Relaxed structures from a DFT study of the 180° domain wall on (10-10) in wurtzite Ga0.750La0.250N

They can include metastable forms and reference structures, such as a clean host or a free molecule. Learned potentials proposed many of the starting structures, and made any amorphous part.

The alloy with the wall at one place (81 Ga, 27 La and 108 N atoms), relaxed in r2SCAN+rVV10:
216
Lattice="10.779 0 0 0 10.1665 0 -0.0445 1.5554 26.316" pbc="T T T"
N 2.977 2.987 0.751
N 8.419 2.953 0.805
N 2.872 8.905 0.849
N 8.121 9.065 0.868
Ga 4.882 2.588 0.989
Ga 4.892 9.177 1.003
Ga 10.319 2.66 1.08
Ga 5.087 5.944 1.061
Ga 10.5 5.816 1.202
N 8.52 6.03 1.208
La 10.471 9.024 1.179
N 3.152 5.964 1.29
La 2.261 0.913 1.65
N 5.125 0.813 1.825
La 7.614 0.913 1.803
N 5.736 4.21 1.915
Ga 2.323 4.376 1.904
Ga 7.737 4.403 1.894
N 0.352 4.175 2.009
N 5.676 7.558 1.995
Ga 7.665 7.555 2.012
N 10.552 1.016 2.058
Ga 2.432 7.465 2.153
N 0.526 7.169 2.332
N 3.024 4.473 3.678
N 8.433 4.473 3.708
Ga 4.951 4.342 3.799
N 2.533 0.657 3.891
Ga 10.338 4.254 3.863
Ga 5.067 7.401 3.863
N 8.492 7.509 3.912
Ga 10.224 0.848 3.976
N 8.297 0.548 4.073
Ga 10.446 7.4 4.06
N 3.042 7.624 4.058
La 4.874 0.594 4.176
N 5.993 8.816 4.662
N 10.56 2.57 4.838
N 5.738 5.827 4.847
Ga 2.387 5.885 4.777
Ga 7.715 5.925 4.776
N 5.152 2.812 4.904
Ga 7.857 9.062 4.882
Ga 2.112 9.265 4.863
La 7.657 2.642 4.958
La 2.235 2.715 4.95
N 0.356 5.812 5.023
N 0.143 9.128 4.996
N 3.181 5.466 6.601
N 2.99 9.393 6.603
N 8.326 5.639 6.693
Ga 4.899 2.586 6.806
Ga 5.117 5.603 6.799
Ga 10.257 5.743 6.82
La 5.294 8.832 6.802
Ga 10.173 9.1 6.912
N 8.208 9.166 6.914
N 5.76 0.919 7.095
N 8.315 2.504 7.137
N 2.968 2.353 7.239
La 10.526 2.361 7.28
La 1.974 7.429 7.436
Ga 7.596 0.814 7.64
Ga 2.38 0.584 7.771
N 5.65 4.041 7.83
Ga 2.446 4.138 7.84
Ga 7.619 4.149 7.799
N 0.498 4.555 7.875
Ga 7.998 7.244 7.882
N 10.304 7.413 7.939
N 0.472 10.331 7.946
N 5.926 6.96 7.96
La 5.172 0.743 9.466
N 7.54 0.963 9.559
N 2.341 3.966 9.745
N 7.794 4.128 9.734
N 2.157 7.664 9.688
Ga 5.781 4.131 9.825
Ga 0.39 4.198 9.779
Ga 0.538 10.675 9.829
N 2.557 0.655 9.902
Ga 5.885 7.223 9.87
N 7.878 7.206 9.864
Ga 0.199 7.499 9.887
N 10.381 2.353 10.101
Ga 8.397 2.441 10.376
Ga 3.037 2.491 10.708
Ga 8.475 5.608 10.744
La 8.298 9.325 10.715
N 5.024 2.615 10.76
N 5.241 5.696 10.757
N 5.053 8.833 10.794
Ga 2.998 9.032 10.759
N 10.554 5.757 10.918
N 10.658 9.195 10.91
La 2.936 5.855 10.972
N 2.329 2.614 12.445
La 0.017 2.299 12.501
Ga 5.774 2.397 12.535
N 7.938 2.369 12.489
N 7.646 5.386 12.509
Ga 5.717 5.622 12.621
N 2.397 8.836 12.584
Ga 5.625 9.129 12.715
Ga 0.423 9 12.791
Ga 0.426 5.779 12.963
N 7.527 9.351 12.951
N 2.334 5.722 13.321
N 4.972 3.999 13.386
Ga 3.007 3.946 13.641
Ga 8.464 4.024 13.569
La 8.34 7.293 13.636
N 5.13 7.395 13.636
N 5.182 10.932 13.554
N 10.394 4.231 13.726
Ga 8.232 10.959 13.664
N 10.675 7.441 13.764
Ga 3.099 7.459 13.78
La 2.868 10.877 13.772
N 10.391 10.514 13.892
N 7.498 1.199 15.401
N 2.217 3.462 15.397
La 5.859 3.808 15.543
Ga 0.239 3.864 15.547
N 8.213 4.103 15.494
N 2.396 7.796 15.547
Ga 5.612 10.845 15.536
Ga 5.639 7.377 15.599
Ga 0.452 7.572 15.623
N 7.596 7.149 15.816
Ga 0.307 10.687 15.759
N 2.207 10.727 16.018
N 4.944 5.775 16.33
La 2.666 5.617 16.421
N 5.099 9.158 16.439
La 8.247 9.293 16.405
Ga 8.456 2.48 16.503
Ga 8.651 5.663 16.534
N 10.732 5.726 16.501
N 10.405 2.198 16.58
N 4.805 2.006 16.731
Ga 2.891 2.173 16.722
N 10.593 9.05 16.725
Ga 3.067 9.169 16.7
N 7.464 2.668 18.183
N 8.024 5.609 18.343
Ga 0.392 2.25 18.435
Ga 5.542 9.268 18.441
Ga 5.55 2.175 18.517
La 5.646 5.588 18.518
Ga 0.397 5.658 18.479
Ga 0.559 9.106 18.517
N 7.448 9.38 18.54
N 2.33 2.329 18.6
N 2.501 9.13 18.611
N 2.399 5.622 18.883
N 10.359 3.919 19.081
N 4.946 7.651 19.221
Ga 8.417 4.025 19.259
N 0.034 7.377 19.314
Ga 3.033 7.446 19.521
La 8.504 7.526 19.465
N 10.737 10.749 19.528
N 4.95 3.609 19.614
Ga 3.044 3.873 19.61
Ga 2.998 10.84 19.56
N 5.01 10.786 19.637
La 8.369 11.154 19.617
N 7.835 3.915 21.311
Ga 5.726 3.814 21.382
La 0.223 3.953 21.377
La 5.605 7.673 21.449
N 2.358 10.913 21.447
N 2.543 3.891 21.47
N 2.854 7.502 21.522
Ga 0.365 10.844 21.512
La 0.45 7.469 21.647
Ga 5.614 10.925 21.628
N 8.048 7.451 21.808
N 7.547 10.873 21.764
N 5.044 5.482 21.99
Ga 3.135 5.576 22.218
Ga 8.399 5.607 22.433
Ga 3.041 9.34 22.418
Ga 3.086 2.338 22.482
N 10.313 9.392 22.525
N 10.286 2.131 22.565
Ga 8.322 2.292 22.604
N 5.069 2.368 22.57
Ga 8.37 9.287 22.552
N 4.907 9.498 22.715
N 10.308 5.669 22.775
N 2.392 5.485 24.067
N 2.181 9.476 24.12
N 7.76 5.363 24.184
La 5.514 5.616 24.308
Ga 0.291 9.366 24.314
N 7.621 9.406 24.304
Ga 0.292 2.295 24.382
N 2.287 2.324 24.384
Ga 5.704 2.265 24.475
N 7.709 2.37 24.502
Ga 0.406 5.568 24.465
Ga 5.697 9.32 24.509
Ga 2.961 3.993 25.162
Ga 8.513 4.02 25.229
La 8.411 7.403 25.184
Ga 3.004 10.839 25.194
N 10.342 10.872 25.195
La 2.725 7.543 25.349
Ga 8.352 10.855 25.262
N 4.901 3.719 25.404
N 10.534 3.948 25.377
N 4.976 10.871 25.371
N 0.133 7.446 25.467
N 5.336 7.674 25.466

The alloy with the wall at one place (81 Ga, 27 La and 108 N atoms), relaxed in r2SCAN+rVV10:
216
Lattice="10.779 0 0 0 10.1665 0 -0.0445 1.5554 26.316" pbc="T T T"
N 2.964 2.94 0.768
N 8.396 2.964 0.759
N 2.865 8.831 0.833
N 8.086 8.99 0.817
Ga 4.861 2.551 0.999
Ga 4.869 9.116 0.995
Ga 10.289 2.635 1.053
Ga 5.069 5.906 1.125
Ga 10.484 5.769 1.217
N 8.499 6 1.238
La 10.428 8.954 1.162
N 3.141 5.911 1.341
La 2.188 0.852 1.583
La 7.615 0.875 1.704
N 5.133 0.76 1.778
Ga 2.314 4.316 1.943
Ga 7.716 4.37 1.911
N 10.478 0.967 2.006
N 0.338 4.125 2.006
N 5.715 4.144 1.977
Ga 7.634 7.525 2.038
N 5.649 7.537 2.067
Ga 2.411 7.421 2.187
N 0.501 7.127 2.337
N 2.988 4.382 3.73
N 8.431 4.439 3.716
N 2.536 0.538 3.78
Ga 10.155 0.748 3.937
Ga 4.905 4.231 3.887
Ga 10.332 4.196 3.864
N 8.434 7.477 3.932
N 8.204 0.446 3.994
Ga 5.026 7.34 3.954
La 4.861 0.479 4.061
Ga 10.4 7.362 4.054
N 3.003 7.562 4.086
N 10.53 2.475 4.794
La 7.593 2.571 4.842
Ga 2.343 5.822 4.817
Ga 7.712 5.875 4.802
N 5.726 5.734 4.87
N 5.895 8.738 4.861
Ga 7.777 9.011 4.928
N 0.081 9.132 4.914
Ga 2.063 9.216 4.857
La 2.242 2.548 4.951
N 5.088 2.646 5.013
N 0.316 5.754 5.005
N 3.154 5.461 6.602
N 2.881 9.472 6.59
N 8.324 5.676 6.721
Ga 5.088 5.613 6.795
Ga 10.297 5.802 6.825
Ga 10.169 9.117 6.847
N 8.173 9.143 6.939
Ga 4.881 2.515 6.958
N 8.159 2.498 6.999
La 5.183 8.99 6.984
N 2.877 2.348 7.228
La 10.414 2.484 7.185
La 2.145 7.431 7.586
N 5.75 0.961 7.728
Ga 2.224 0.617 7.84
Ga 7.664 0.823 7.787
Ga 7.599 4.136 7.812
Ga 7.773 7.25 7.833
N 10.59 7.475 7.781
Ga 2.42 4.137 7.854
N 5.657 4.09 7.852
N 0.301 10.477 7.873
N 0.498 4.588 7.98
N 5.824 7.004 8.037
N 8.522 1.018 9.544
N 3.15 3.967 9.622
N 8.389 4.131 9.609
N 3.166 7.746 9.645
Ga 10.538 0.668 9.675
Ga 5.08 4.143 9.73
Ga 10.399 4.292 9.715
N 8.353 7.176 9.685
Ga 10.285 7.356 9.716
N 2.548 0.637 9.821
La 4.886 0.702 9.89
Ga 5.131 7.351 9.855
N 0.335 2.509 10.256
Ga 2.273 2.47 10.49
Ga 7.747 2.534 10.538
Ga 7.672 5.629 10.626
N 5.817 2.664 10.712
N 0.192 5.851 10.728
Ga 2.175 9.111 10.697
N 0.089 9.123 10.793
La 8.048 9.256 10.753
N 5.571 5.731 10.878
La 2.552 5.81 10.926
N 5.754 8.862 10.889
N 3.049 2.714 12.336
N 8.531 5.379 12.35
N 8.112 2.326 12.451
Ga 5.061 2.651 12.491
N 2.952 8.826 12.459
La 10.436 2.247 12.591
Ga 10.428 5.735 12.605
Ga 4.927 8.92 12.613
Ga 5.011 5.752 12.921
Ga 10.466 9.15 12.879
N 8.516 9.488 13.116
N 3.1 5.738 13.311
Ga 7.801 3.97 13.382
N 5.397 10.844 13.443
Ga 7.425 0.881 13.489
N 5.823 4.097 13.518
N 0.397 4.258 13.549
La 7.825 7.287 13.5
Ga 2.321 4 13.615
N 0.157 7.398 13.61
Ga 2.293 7.49 13.658
N 5.474 7.476 13.739
N 0.445 10.591 13.832
La 2.809 10.873 13.785
N 8.567 4.06 15.278
N 7.368 1.295 15.365
N 2.156 3.471 15.476
Ga 0.128 3.925 15.488
N 2.276 7.833 15.536
Ga 0.35 7.55 15.641
Ga 5.53 10.912 15.631
Ga 5.657 7.468 15.688
N 7.699 7.187 15.797
Ga 0.481 10.688 15.765
La 6.068 3.951 15.864
N 2.351 10.758 16.099
La 8.301 9.402 16.235
La 2.726 5.647 16.304
Ga 8.524 2.438 16.408
Ga 8.714 5.671 16.428
N 4.978 5.898 16.441
N 10.731 5.751 16.482
N 5.082 9.201 16.493
N 10.429 2.139 16.551
Ga 3.07 9.144 16.715
N 10.587 9.098 16.687
N 4.814 2.132 16.754
Ga 2.911 2.242 16.764
N 7.495 2.602 18.099
N 7.854 5.481 18.137
Ga 0.385 2.246 18.409
Ga 0.46 5.655 18.434
N 7.485 9.37 18.429
Ga 5.566 2.177 18.543
Ga 0.542 9.104 18.498
Ga 5.579 9.294 18.463
N 2.316 2.332 18.633
N 2.483 9.114 18.62
La 5.522 5.638 18.667
N 2.46 5.629 18.833
N 10.35 3.944 19.016
Ga 8.396 3.999 19.157
N -0.011 7.36 19.233
La 8.449 7.437 19.244
N 4.956 7.735 19.326
N 10.741 10.745 19.52
N 4.942 3.584 19.649
Ga 3.029 3.864 19.627
Ga 3.031 7.47 19.552
Ga 2.99 10.834 19.559
N 5.018 10.798 19.636
La 8.373 11.107 19.576
La 0.182 3.938 21.334
N 7.832 3.91 21.268
Ga 5.727 3.802 21.405
N 2.357 10.901 21.448
N 2.508 3.896 21.482
N 2.803 7.485 21.531
La 5.646 7.667 21.525
Ga 0.366 10.837 21.503
N 8.114 7.446 21.64
La 0.371 7.465 21.576
Ga 5.603 10.915 21.633
N 7.537 10.857 21.734
N 5.02 5.476 21.985
Ga 3.102 5.581 22.232
Ga 8.403 5.62 22.381
Ga 3.015 9.31 22.418
N 10.278 2.123 22.548
Ga 3.068 2.333 22.481
Ga 8.379 9.261 22.496
N 10.314 9.388 22.519
Ga 8.313 2.275 22.572
N 5.056 2.357 22.577
N 4.881 9.493 22.725
N 10.313 5.655 22.751
N 7.741 5.38 24.129
N 2.398 5.486 24.093
N 2.17 9.448 24.124
N 7.608 9.36 24.248
La 5.482 5.602 24.319
Ga 0.28 9.344 24.305
Ga 0.276 2.284 24.368
N 2.276 2.308 24.389
Ga 0.401 5.566 24.447
Ga 5.691 2.246 24.475
N 7.698 2.355 24.481
Ga 5.684 9.292 24.518
Ga 2.949 3.977 25.169
Ga 8.5 4.028 25.179
La 8.38 7.389 25.226
Ga 2.996 10.811 25.183
Ga 8.34 10.819 25.215
N 10.327 10.857 25.178
N 10.516 3.941 25.349
N 4.895 3.703 25.407
La 2.697 7.539 25.402
N 4.969 10.846 25.369
N 0.106 7.428 25.471
N 5.335 7.653 25.516

The alloy with the wall at one place (81 Ga, 27 La and 108 N atoms), relaxed in r2SCAN+rVV10:
216
Lattice="10.779 0 0 0 10.1665 0 -0.0445 1.5554 26.316" pbc="T T T"
N 2.98 2.963 0.736
N 8.425 2.979 0.796
N 2.883 8.839 0.814
N 8.107 9.028 0.876
Ga 4.884 2.582 0.957
Ga 4.889 9.13 0.969
Ga 10.313 2.649 1.081
Ga 5.085 5.915 1.106
Ga 10.505 5.784 1.231
La 10.444 8.968 1.204
N 3.154 5.927 1.324
N 8.521 6.015 1.261
La 2.21 0.867 1.544
N 5.142 0.783 1.736
La 7.632 0.91 1.747
Ga 2.329 4.331 1.921
Ga 7.731 4.384 1.931
N 10.505 0.982 2.028
N 0.356 4.141 2.021
N 5.73 4.163 1.958
N 5.662 7.546 2.044
Ga 7.647 7.539 2.051
Ga 2.431 7.434 2.177
N 0.525 7.131 2.356
N 2.557 0.536 3.745
N 3.003 4.398 3.704
N 8.434 4.431 3.738
Ga 4.923 4.252 3.848
Ga 10.34 4.207 3.874
Ga 5.038 7.349 3.925
N 8.451 7.482 3.944
La 4.882 0.5 4.019
N 8.222 0.48 4.036
Ga 10.169 0.766 3.953
Ga 10.414 7.366 4.069
N 3.018 7.57 4.083
N 10.557 2.49 4.797
N 5.736 5.748 4.848
Ga 2.352 5.824 4.796
Ga 7.721 5.88 4.809
N 5.915 8.757 4.802
Ga 2.073 9.231 4.839
La 2.262 2.554 4.905
La 7.605 2.585 4.923
Ga 7.794 9.022 4.929
N 0.092 9.137 4.923
N 5.094 2.672 4.962
N 0.324 5.759 5.026
N 3.16 5.442 6.576
N 2.864 9.485 6.585
N 8.321 5.669 6.736
Ga 5.092 5.614 6.762
Ga 4.876 2.539 6.889
Ga 10.287 5.806 6.85
La 5.177 8.992 6.908
N 8.169 9.129 6.939
Ga 10.156 9.11 6.858
N 8.241 2.51 7.073
N 2.867 2.336 7.202
La 10.487 2.508 7.179
N 5.797 0.972 7.543
La 2.118 7.421 7.526
Ga 2.175 0.605 7.825
Ga 7.696 0.813 7.79
Ga 2.427 4.137 7.834
N 5.665 4.088 7.818
Ga 7.758 7.249 7.835
N 10.574 7.473 7.809
Ga 7.613 4.136 7.855
N 0.252 10.478 7.889
N 0.506 4.624 8.034
N 5.802 7.016 7.979
N 8.456 0.961 9.6
N 3.151 3.935 9.59
N 3.081 7.7 9.601
Ga 10.46 0.643 9.691
La 4.839 0.78 9.675
N 8.354 4.136 9.68
Ga 5.073 4.155 9.69
Ga 10.357 4.29 9.744
N 8.329 7.161 9.686
N 2.504 0.626 9.798
Ga 5.051 7.371 9.757
Ga 10.257 7.358 9.75
N 0.286 2.498 10.255
Ga 2.226 2.457 10.457
Ga 7.72 2.503 10.566
N 5.796 2.642 10.642
Ga 2.129 9.096 10.649
Ga 7.656 5.655 10.688
N 5.611 8.961 10.707
N 0.124 5.829 10.812
N 5.541 5.771 10.78
N 0.049 9.09 10.805
La 7.934 9.186 10.811
La 2.481 5.776 10.87
N 2.983 2.753 12.281
Ga 5.051 2.603 12.401
N 2.898 8.829 12.405
N 8.082 2.305 12.494
N 8.481 5.462 12.469
Ga 4.873 8.96 12.459
La 10.397 2.3 12.597
Ga 4.986 5.819 12.729
Ga 10.404 5.756 12.706
Ga 10.424 9.093 12.894
N 8.469 9.305 13.125
N 5.822 4.152 13.239
N 3.075 5.759 13.252
Ga 7.736 3.968 13.412
N 5.445 7.537 13.538
Ga 7.587 0.807 13.629
Ga 2.283 4.033 13.616
La 2.738 10.891 13.633
N 5.469 10.933 13.56
N 0.209 7.391 13.732
Ga 2.257 7.506 13.665
N 0.334 4.255 13.756
N 0.436 10.593 13.762
La 7.73 7.209 13.873
N 8.6 1.131 15.289
N 2.91 3.546 15.361
La 5.234 3.816 15.404
N 8.299 4.071 15.424
Ga 4.921 7.638 15.42
N 2.959 7.846 15.441
Ga 10.51 10.873 15.529
Ga 10.372 4.054 15.606
Ga 4.988 10.76 15.694
Ga 10.486 7.392 15.755
N 3.075 10.833 15.982
N 5.748 6.008 16.061
N 8.615 7.232 16.072
La 2.511 5.688 16.283
N 5.543 9.127 16.429
N 0.274 2.339 16.49
Ga 7.844 2.422 16.466
Ga 7.715 5.624 16.513
N 0.236 5.66 16.536
La 7.906 9.38 16.541
N 5.908 1.945 16.641
Ga 2.282 2.261 16.595
N 0.236 9.192 16.561
Ga 2.338 9.222 16.613
N 7.798 2.341 18.403
N 7.583 5.29 18.374
La 5.257 5.582 18.403
Ga 5.491 9.186 18.42
Ga 0.345 2.308 18.487
Ga 0.488 5.624 18.474
Ga 5.786 2.097 18.58
N 2.336 2.314 18.579
Ga 0.46 9.158 18.561
N 2.396 9.162 18.598
N 2.482 5.575 18.792
N 7.394 9.017 18.783
N 10.355 4.005 19.12
N 4.788 7.633 19.171
Ga 8.404 3.886 19.317
N 0.052 7.371 19.251
La 8.497 7.137 19.366
Ga 2.914 7.475 19.498
Ga 3.01 10.839 19.503
N 5.021 3.531 19.577
Ga 3.075 3.786 19.595
N 5.029 10.735 19.602
N -0.008 10.816 19.561
La 8.418 10.796 19.787
La 5.676 7.723 21.306
Ga 5.761 3.83 21.351
N 2.568 3.893 21.44
N 7.861 3.907 21.359
La 0.236 3.966 21.417
N 2.395 10.911 21.432
N 2.781 7.499 21.483
Ga 0.413 10.872 21.55
La 0.37 7.489 21.633
Ga 5.6 10.92 21.667
N 8.099 7.45 21.77
N 5.061 5.527 21.881
N 7.512 10.872 21.891
Ga 3.143 5.607 22.159
Ga 3.039 9.303 22.394
Ga 3.1 2.342 22.472
Ga 8.4 5.615 22.454
N 10.308 9.422 22.532
N 10.301 2.139 22.588
Ga 8.327 2.304 22.629
N 5.074 2.386 22.565
Ga 8.363 9.246 22.603
N 4.912 9.437 22.703
N 10.309 5.679 22.801
N 2.418 5.502 24.04
N 2.18 9.46 24.099
N 7.733 5.358 24.188
La 5.487 5.655 24.233
Ga 0.292 9.365 24.325
Ga 0.296 2.295 24.404
N 2.296 2.325 24.38
N 7.63 9.361 24.352
Ga 5.715 2.273 24.473
N 7.719 2.364 24.538
Ga 0.425 5.58 24.476
Ga 5.701 9.285 24.508
Ga 2.979 4.005 25.135
Ga 8.512 4.027 25.23
Ga 3.013 10.82 25.163
N 10.35 10.869 25.217
La 8.398 7.364 25.252
Ga 8.353 10.838 25.276
N 4.982 10.857 25.339
N 4.923 3.756 25.364
N 10.543 3.954 25.381
La 2.723 7.553 25.385
N 0.133 7.438 25.487
N 5.337 7.654 25.507
